Relaxed point defects in VFeB6 (Pmn21)

Each is one defect in a periodic cell, named by the atoms that it adds and removes. Nearby atoms may have rearranged, and its site needn't be the most stable one. Unless it was free, the lattice is the bulk crystal's, which may come from another functional.

Cu in place of one V atom (B144CuFe24V23), relaxed in r2SCAN:
192
Lattice="-8.9695 0 5.2392 17.9389 0 0 0 15.1176 0" pbc="T T T"
V 2.989 5.95 0.018
V 14.95 5.95 0.018
V 5.983 5.952 0.007
V 8.969 5.96 0.022
V 11.956 5.952 0.007
V 2.978 8.988 0.063
V 5.972 8.973 0.058
V 8.969 8.977 0.055
V 11.966 8.973 0.058
V 14.961 8.988 0.063
Cu 0 9.04 0.392
B 1.495 2.606 0.664
B 4.485 2.607 0.664
B 7.475 2.606 0.664
B 10.464 2.606 0.664
B 13.454 2.607 0.664
B 16.444 2.606 0.664
B 1.501 13.246 0.675
B 4.486 13.241 0.682
B 7.47 13.239 0.679
B 10.469 13.239 0.679
B 13.453 13.241 0.682
B 16.438 13.246 0.675
B -1.494 4.574 0.939
B 1.494 4.574 0.939
B 4.486 4.576 0.941
B 7.471 4.577 0.939
B 10.468 4.577 0.939
B 13.453 4.576 0.941
B -1.497 7.511 0.919
B 1.497 7.511 0.919
B 4.484 7.53 0.923
B 7.474 7.526 0.923
B 10.465 7.526 0.923
B 13.455 7.53 0.923
B -1.503 10.523 0.931
B 1.503 10.523 0.931
B 4.491 10.494 0.929
B 7.469 10.489 0.924
B 10.47 10.489 0.924
B 13.447 10.494 0.929
B -1.498 15.077 0.94
B 1.498 15.077 0.94
B 4.486 15.076 0.939
B 7.474 15.074 0.94
B 10.465 15.074 0.94
B 13.453 15.076 0.939
B 0 2.215 1.634
B 2.99 2.219 1.635
B 5.98 2.218 1.635
B 8.969 2.218 1.635
B 11.959 2.218 1.635
B 14.949 2.219 1.635
B 0 12.778 1.653
B 2.993 12.751 1.66
B 5.978 12.752 1.662
B 8.969 12.771 1.657
B 11.961 12.752 1.662
B 14.946 12.751 1.66
B -2.991 4.691 1.83
B 0 4.699 1.827
B 2.991 4.691 1.83
B 5.977 4.694 1.826
B 8.969 4.691 1.825
B 11.962 4.694 1.826
B 0 7.532 1.816
B -2.987 7.58 1.798
B 2.987 7.58 1.798
B 5.979 7.58 1.802
B 8.969 7.582 1.8
B 11.96 7.58 1.802
B -2.991 10.834 1.849
B 2.991 10.834 1.849
B 8.969 10.803 1.826
B -2.991 0.355 1.901
B 0 0.352 1.9
B 2.991 0.355 1.901
B 5.98 0.354 1.902
B 8.969 0.353 1.902
B 11.959 0.354 1.902
B 5.982 10.846 1.857
B 11.957 10.846 1.857
B 0 10.884 1.87
Fe -1.49 3.3 2.559
Fe 1.49 3.3 2.559
Fe 4.485 3.298 2.559
Fe 7.475 3.303 2.562
Fe 10.463 3.303 2.562
Fe 13.454 3.298 2.559
V -4.483 9.155 2.645
V 4.483 9.155 2.645
V 7.47 9.156 2.637
V 10.469 9.156 2.637
Fe -1.495 13.995 2.603
Fe 1.495 13.995 2.603
Fe 4.485 14.001 2.603
Fe 7.476 13.992 2.602
Fe 10.463 13.992 2.602
Fe 13.454 14.001 2.603
V -4.482 6.138 2.682
V -1.515 6.125 2.691
V 1.515 6.125 2.691
V 4.482 6.138 2.682
V 7.476 6.121 2.672
V 10.463 6.121 2.672
V -1.52 9.157 2.679
V 1.52 9.157 2.679
B -2.989 1.879 3.298
B 0 1.878 3.298
B 2.989 1.879 3.298
B 5.979 1.879 3.297
B 8.969 1.877 3.298
B 11.96 1.879 3.297
B -2.992 12.518 3.289
B 0 12.497 3.282
B 2.992 12.518 3.289
B 5.979 12.5 3.289
B 8.969 12.524 3.298
B 11.96 12.5 3.289
B -5.979 4.626 3.539
B -2.994 4.618 3.546
B 0 4.626 3.541
B 2.994 4.618 3.546
B 5.979 4.626 3.539
B 8.969 4.62 3.537
B -5.985 7.58 3.545
B -2.995 7.585 3.543
B 0 7.578 3.544
B 2.995 7.585 3.543
B 5.985 7.58 3.545
B 8.969 7.604 3.534
B 8.969 10.584 3.545
B -5.979 0.045 3.559
B -2.989 0.046 3.558
B 0 0.046 3.558
B 2.989 0.046 3.558
B 5.979 0.045 3.559
B 8.969 0.042 3.56
B -5.986 10.531 3.57
B 0 10.543 3.573
B 5.986 10.531 3.57
B -2.994 10.552 3.563
B 2.994 10.552 3.563
B -4.483 2.362 4.277
B -1.494 2.363 4.278
B 1.494 2.363 4.278
B 4.483 2.362 4.277
B 7.475 2.361 4.277
B 10.464 2.361 4.277
B -4.484 12.905 4.257
B -1.494 12.899 4.255
B 1.494 12.899 4.255
B 4.484 12.905 4.257
B 7.469 12.901 4.259
B 10.47 12.901 4.259
B -7.487 7.542 4.414
B -4.489 7.527 4.423
B -1.497 7.525 4.422
B 1.497 7.525 4.422
B 4.489 7.527 4.423
B 7.487 7.542 4.414
B -7.475 4.275 4.462
B -4.485 4.273 4.465
B -1.496 4.276 4.465
B 1.496 4.276 4.465
B 4.485 4.273 4.465
B 7.475 4.275 4.462
B -7.491 10.419 4.467
B -4.483 10.427 4.455
B -1.499 10.427 4.459
B 1.499 10.427 4.459
B 4.483 10.427 4.455
B 7.491 10.419 4.467
B -7.47 14.767 4.522
B -4.484 14.768 4.522
B -1.494 14.765 4.522
B 1.494 14.765 4.522
B 4.484 14.768 4.522
B 7.47 14.767 4.522
Fe -5.98 1.124 5.221
Fe -2.988 1.121 5.221
Fe 0 1.119 5.222
Fe 2.988 1.121 5.221
Fe 5.98 1.124 5.221
Fe 8.969 1.119 5.22
V 8.969 5.954 5.234
Fe -5.969 11.818 5.184
Fe -2.987 11.823 5.182
Fe 0 11.821 5.198
Fe 2.987 11.823 5.182
Fe 5.969 11.818 5.184
Fe 8.969 11.85 5.187

Cu in place of one Fe atom (B144CuFe23V24), relaxed in r2SCAN:
192
Lattice="-8.9695 0 5.2392 17.9389 0 0 0 15.1176 0" pbc="T T T"
V 0 5.969 0.026
V 2.989 5.956 0.02
V 5.981 5.958 0.019
V 8.969 5.956 0.02
V 11.958 5.958 0.019
V 14.95 5.956 0.02
V 0 8.966 0.073
V 3.003 8.959 0.078
V 5.981 8.98 0.073
V 8.969 8.97 0.068
V 11.958 8.98 0.073
V 14.936 8.959 0.078
B 1.496 2.621 0.665
B 4.488 2.617 0.667
B 7.475 2.61 0.666
B 10.464 2.61 0.666
B 13.451 2.617 0.667
B 16.443 2.621 0.665
B 4.483 13.24 0.674
B 7.468 13.247 0.657
B 10.471 13.247 0.657
B 13.455 13.24 0.674
B 1.532 13.322 0.667
B 16.407 13.322 0.667
B -1.496 4.583 0.946
B 1.496 4.583 0.946
B 4.487 4.581 0.946
B 7.475 4.581 0.947
B 10.464 4.581 0.947
B 13.452 4.581 0.946
B -1.497 7.52 0.929
B 1.497 7.52 0.929
B 4.487 7.517 0.928
B 7.474 7.524 0.927
B 10.465 7.524 0.927
B 13.452 7.517 0.928
B -1.514 10.46 0.947
B 1.514 10.46 0.947
B 4.482 10.487 0.928
B 7.477 10.492 0.929
B 10.462 10.492 0.929
B 13.456 10.487 0.928
B 4.485 15.08 0.945
B 7.474 15.082 0.941
B 10.464 15.082 0.941
B 13.454 15.08 0.945
B -1.512 0.007 0.954
B 1.512 0.007 0.954
B 0 2.235 1.64
B 2.993 2.234 1.639
B 5.982 2.222 1.639
B 8.969 2.223 1.636
B 11.957 2.222 1.639
B 14.946 2.234 1.639
B 0 12.835 1.617
B 2.99 12.772 1.648
B 8.969 12.779 1.628
B 14.949 12.772 1.648
B 5.978 12.752 1.652
B 11.961 12.752 1.652
B -2.992 4.695 1.835
B 0 4.697 1.836
B 2.992 4.695 1.835
B 5.981 4.696 1.836
B 8.969 4.698 1.836
B 11.957 4.696 1.836
B -2.993 7.578 1.81
B 0 7.58 1.809
B 2.993 7.578 1.81
B 5.979 7.576 1.806
B 8.969 7.577 1.806
B 11.96 7.576 1.806
B 8.969 10.841 1.849
B -2.997 0.373 1.915
B 0 0.383 1.915
B 2.997 0.373 1.915
B 5.981 0.354 1.908
B 8.969 0.355 1.907
B 11.957 0.354 1.908
B -2.99 10.845 1.858
B 2.99 10.845 1.858
B 5.979 10.837 1.85
B 11.959 10.837 1.85
B 0 10.85 1.88
Fe -1.496 3.309 2.566
Fe 1.496 3.309 2.566
Fe 4.49 3.31 2.567
Fe 7.476 3.304 2.565
Fe 10.463 3.304 2.565
Fe 13.449 3.31 2.567
V -4.485 9.147 2.636
V -1.505 9.142 2.645
V 1.505 9.142 2.645
V 4.485 9.147 2.636
V 7.467 9.144 2.621
V 10.472 9.144 2.621
Fe -1.491 14.007 2.598
Fe 1.491 14.007 2.598
Fe 4.486 13.996 2.602
Fe 7.481 13.996 2.598
Fe 10.458 13.996 2.598
Fe 13.453 13.996 2.602
V -4.484 6.124 2.693
V -1.497 6.128 2.691
V 1.497 6.128 2.691
V 4.484 6.124 2.693
V 7.474 6.13 2.691
V 10.465 6.13 2.691
B 0 12.458 3.243
B 8.969 12.515 3.245
B -2.991 1.878 3.3
B 0 1.878 3.299
B 2.991 1.878 3.3
B 5.981 1.881 3.302
B 8.969 1.884 3.3
B 11.958 1.881 3.302
B -2.991 12.498 3.273
B 2.991 12.498 3.273
B 5.976 12.506 3.281
B 11.963 12.506 3.281
B -5.98 4.626 3.549
B -2.989 4.624 3.549
B 0 4.625 3.55
B 2.989 4.624 3.549
B 5.98 4.626 3.549
B 8.969 4.627 3.55
B -5.977 7.584 3.545
B -2.992 7.582 3.549
B 0 7.582 3.548
B 2.992 7.582 3.549
B 5.977 7.584 3.545
B 8.969 7.587 3.545
B -5.981 0.046 3.566
B -2.99 0.041 3.568
B 0 0.042 3.567
B 2.99 0.041 3.568
B 5.981 0.046 3.566
B 8.969 0.056 3.568
B -5.978 10.519 3.566
B -2.992 10.527 3.568
B 0 10.522 3.572
B 2.992 10.527 3.568
B 5.978 10.519 3.566
B 8.969 10.526 3.555
B -1.493 12.889 4.239
B 1.493 12.889 4.239
B 7.434 12.932 4.241
B 10.505 12.932 4.241
B -4.483 2.365 4.28
B -1.496 2.36 4.279
B 1.496 2.36 4.279
B 4.483 2.365 4.28
B 7.474 2.366 4.281
B 10.465 2.366 4.281
B -4.484 12.892 4.252
B 4.484 12.892 4.252
B -7.471 7.527 4.425
B -4.483 7.526 4.426
B -1.496 7.529 4.425
B 1.496 7.529 4.425
B 4.483 7.526 4.426
B 7.471 7.527 4.425
B -7.474 4.278 4.472
B -4.483 4.276 4.474
B -1.495 4.272 4.474
B 1.495 4.272 4.474
B 4.483 4.276 4.474
B 7.474 4.278 4.472
B -7.448 10.365 4.459
B -4.488 10.414 4.458
B -1.496 10.411 4.457
B 1.496 10.411 4.457
B 4.488 10.414 4.458
B 7.448 10.365 4.459
B -7.474 14.766 4.546
B -4.486 14.761 4.527
B -1.495 14.755 4.526
B 1.495 14.755 4.526
B 4.486 14.761 4.527
B 7.474 14.766 4.546
Fe -5.969 1.14 5.225
Fe -2.992 1.122 5.227
Fe 0 1.121 5.225
Fe 2.992 1.122 5.227
Fe 5.969 1.14 5.225
Fe 8.969 1.138 5.229
Fe -6.006 11.805 5.178
Fe -2.99 11.809 5.179
Fe 0 11.828 5.176
Fe 2.99 11.809 5.179
Fe 6.006 11.805 5.178
Cu 8.969 11.825 5.166

Cu in place of one B atom (B143CuFe24V24), relaxed in r2SCAN:
192
Lattice="-8.9695 0 5.2392 17.9389 0 0 0 15.1176 0" pbc="T T T"
V 0.001 5.954 0.019
V 2.993 5.953 0.023
V 5.983 5.953 0.02
V 8.971 5.951 0.026
V 11.958 5.953 0.021
V 14.949 5.952 0.023
V 3.013 8.961 0.046
V 14.928 8.961 0.046
V 0.001 8.984 0.068
V 5.974 8.961 0.067
V 8.971 8.95 0.11
V 11.967 8.961 0.067
B 1.497 2.617 0.664
B 4.487 2.619 0.667
B 7.476 2.613 0.666
B 10.466 2.613 0.666
B 13.455 2.619 0.667
B 16.445 2.617 0.664
B 4.484 13.242 0.674
B 7.478 13.25 0.675
B 10.464 13.25 0.675
B 13.458 13.242 0.675
B 1.495 13.259 0.665
B 16.447 13.259 0.665
B -1.493 4.58 0.946
B 1.495 4.58 0.946
B 4.486 4.575 0.943
B 7.476 4.575 0.945
B 10.466 4.574 0.945
B 13.456 4.575 0.943
B -1.495 7.534 0.936
B 1.497 7.534 0.936
B 4.491 7.517 0.929
B 7.473 7.514 0.936
B 10.468 7.514 0.936
B 13.45 7.517 0.929
B 1.588 10.42 0.876
B 16.353 10.419 0.876
B 4.494 10.489 0.93
B 7.47 10.488 0.947
B 10.471 10.488 0.947
B 13.448 10.489 0.93
B -1.5 15.09 0.933
B 1.503 15.09 0.933
B 4.484 15.081 0.937
B 7.474 15.086 0.935
B 10.468 15.086 0.935
B 13.457 15.081 0.937
B 0.001 2.224 1.636
B 2.993 2.227 1.636
B 5.979 2.224 1.637
B 8.971 2.22 1.638
B 11.962 2.224 1.637
B 14.948 2.227 1.636
B 0.001 12.849 1.631
B 8.971 12.775 1.647
B 2.984 12.763 1.653
B 5.981 12.768 1.653
B 11.961 12.768 1.653
B 14.958 12.763 1.653
B -2.987 4.694 1.835
B 0.001 4.697 1.835
B 2.99 4.694 1.835
B 5.983 4.695 1.835
B 8.971 4.691 1.838
B 11.958 4.695 1.835
B -2.998 7.572 1.806
B 0.001 7.594 1.815
B 3.001 7.572 1.806
B 5.982 7.576 1.81
B 8.971 7.574 1.815
B 11.96 7.577 1.81
B -2.99 0.37 1.9
B 0.001 0.374 1.902
B 2.993 0.37 1.9
B 5.978 0.364 1.899
B 8.971 0.363 1.902
B 11.964 0.364 1.899
B -2.983 10.837 1.856
B 2.986 10.837 1.856
B 5.978 10.849 1.854
B 8.971 10.847 1.85
B 11.963 10.849 1.854
Cu 0 10.888 1.921
Fe -1.493 3.31 2.564
Fe 1.496 3.31 2.564
Fe 4.487 3.316 2.567
Fe 7.476 3.309 2.564
Fe 10.466 3.308 2.564
Fe 13.455 3.316 2.567
V -4.484 9.152 2.65
V 4.487 9.152 2.649
Fe -1.505 14.043 2.604
Fe 1.508 14.043 2.604
Fe 4.484 14.002 2.599
Fe 7.462 14.019 2.592
Fe 10.48 14.019 2.592
Fe 13.458 14.002 2.599
V -4.485 6.123 2.688
V -1.494 6.119 2.688
V 1.497 6.119 2.688
V 4.488 6.123 2.688
V 7.48 6.128 2.692
V 10.462 6.128 2.692
V -1.559 9.071 2.697
V 1.561 9.072 2.696
V 7.477 9.152 2.652
V 10.465 9.152 2.652
B -2.991 1.888 3.298
B 0.001 1.891 3.298
B 2.994 1.888 3.298
B 5.978 1.888 3.298
B 8.971 1.882 3.299
B 11.963 1.888 3.298
B -2.975 12.515 3.282
B 2.978 12.515 3.282
B 5.976 12.51 3.28
B 8.971 12.535 3.253
B 11.966 12.51 3.28
B 0.001 12.568 3.277
B -5.981 4.623 3.549
B -2.987 4.622 3.548
B 0.001 4.624 3.549
B 2.99 4.622 3.548
B 5.984 4.623 3.549
B -5.98 7.577 3.545
B -2.996 7.57 3.549
B 2.998 7.57 3.549
B 5.982 7.577 3.545
B 8.971 0.044 3.558
B -5.976 0.053 3.557
B -2.991 0.054 3.559
B 0.001 0.056 3.557
B 2.994 0.054 3.559
B 5.979 0.053 3.557
B 8.971 4.623 3.552
B 0.001 7.583 3.554
B 8.971 7.584 3.551
B -5.97 10.538 3.557
B -2.988 10.528 3.572
B 2.991 10.528 3.572
B 5.972 10.538 3.557
B 8.971 10.553 3.566
B 0.001 10.419 3.718
B -1.481 12.912 4.249
B 1.484 12.912 4.249
B 7.473 12.913 4.239
B 10.469 12.913 4.239
B -4.483 2.367 4.279
B -1.494 2.365 4.278
B 1.497 2.365 4.278
B 4.486 2.367 4.279
B 7.476 2.364 4.278
B 10.466 2.364 4.278
B -4.477 12.898 4.252
B 4.479 12.898 4.252
B -7.475 7.527 4.43
B -4.486 7.511 4.428
B -1.496 7.512 4.436
B 1.498 7.513 4.436
B 4.489 7.511 4.428
B 7.478 7.527 4.43
B -7.47 10.425 4.438
B 7.472 10.425 4.438
B -7.474 4.273 4.475
B -4.482 4.276 4.472
B -1.493 4.275 4.471
B 1.496 4.275 4.471
B 4.485 4.276 4.471
B 7.477 4.273 4.475
B -4.479 10.422 4.457
B -1.506 10.397 4.483
B 1.509 10.398 4.483
B 4.482 10.422 4.457
B -7.467 14.774 4.519
B -4.484 14.768 4.52
B -1.495 14.777 4.52
B 1.498 14.777 4.52
B 4.486 14.768 4.52
B 7.469 14.774 4.519
Fe 8.971 11.891 5.088
Fe -5.972 1.139 5.218
Fe -2.993 1.135 5.221
Fe 0.001 1.133 5.22
Fe 2.996 1.135 5.22
Fe 5.974 1.139 5.218
Fe 8.971 1.131 5.218
Fe -5.976 11.806 5.181
Fe -2.979 11.815 5.184
Fe 0.001 11.824 5.194
Fe 2.982 11.815 5.185
Fe 5.979 11.806 5.181
